Relaxed crystal structures

Ti2CuGa (P4/mmm), relaxed in r2SCAN:
{"group": "P4/mmm", "cell": {"a": 3.942, "c": 3.844}, "sites": [["Ti", "2e", 0, 0.5, 0.5], ["Cu", "1a", 0, 0, 0], ["Ga", "1c", 0.5, 0.5, 0]]}

Ti10CrSb5 (I422), relaxed in r2SCAN:
{"group": "I422", "cell": {"a": 10.49, "c": 5.283}, "sites": [["Ti", "4c", 0, 0.5, 0], ["Ti", "16k", 0.0758, 0.2198, 0.7633], ["Cr", "2a", 0, 0, 0], ["Sb", "2b", 0, 0, 0.5], ["Sb", "8j", 0.337, 0.837, 0.25]]}
